Computed properties of Zn3AsBr3 (Pm)

This crystal was modelled from Zn3AsCl3 (Pm; itself a constructed crystal) by replacing Cl by Br.

Structure relaxed by r2SCAN in our DFT code. Also run on that structure: the hybrid HSE06 (VASP). Relaxed separately: PBEsol (our DFT code) and the machine-learned potential PET-OMAD-S.

Computing times, on virtual CPUs of a shared AMD EPYC server
Method | k-points | One run
r2SCAN (our DFT code) | 4×7×4 | 76 s on 1 CPU
PBEsol (our DFT code) | 4×7×4 | 41 s on 1 CPU
r2SCAN+rVV10 (VASP) | 4×7×4 | not given
B1WC (VASP) | 2×4×2 | not given
HSE06 (VASP) | 2×4×2 | not given
PET-OMAD-S | n/a | under 1 s on 1 CPU
One run is the wall time to compute the 7-atom cell from scratch, at fixed geometry with those k-points, plus any analysis of its bands, orbitals and charges, which differs between methods.

The formation energy's elemental references include the Br2 molecule.

data_Zn3AsBr3
_symmetry_space_group_name_H-M 'Pm'
_symmetry_Int_Tables_number 6
_cell_length_a 6.7
_cell_length_b 4.102
_cell_length_c 7.001
_cell_angle_alpha 90
_cell_angle_beta 90.64
_cell_angle_gamma 90
loop_
_atom_site_label
_atom_site_fract_x
_atom_site_fract_y
_atom_site_fract_z
Br1 0.868 0 0.3169
Br2 0.8575 0.5 0.8272
Br3 0.3964 0.5 0.4638
Zn1 0.012 0 0.9995
Zn2 0.5075 0 0.2673
Zn3 0.4667 0.5 0.8289
As1 0.3616 0 0.9595

At 0 K, r2SCAN finds no imaginary vibration at the zone centre, though PET-OMAD-S finds almost no stiffness against one strain.

Property | Method and value
Band gap (eV) | r2SCAN gives 1.64, HSE06 gives 2.14, PBEsol gives 1.07
Formation energy (eV/atom) | r2SCAN gives −0.834, PBEsol gives −0.677, PET-OMAD-S gives −0.671
Volume per atom (Å³) | r2SCAN gives 27.48, PBEsol gives 26.95, PET-OMAD-S gives 26.99
Mean static permittivity | r2SCAN gives 8.6
Bulk modulus (GPa) | PBEsol gives 24
Harmonic-mean electron mass (m_e) | r2SCAN gives 0.207, PBEsol gives 0.169
Harmonic-mean hole mass (m_e) | r2SCAN gives 0.33, PBEsol gives 0.27
Long-wavelength refractive index | r2SCAN gives 2.17

In r2SCAN the gap is direct; the valence edge is mainly As p; the conduction edge is mainly Zn s.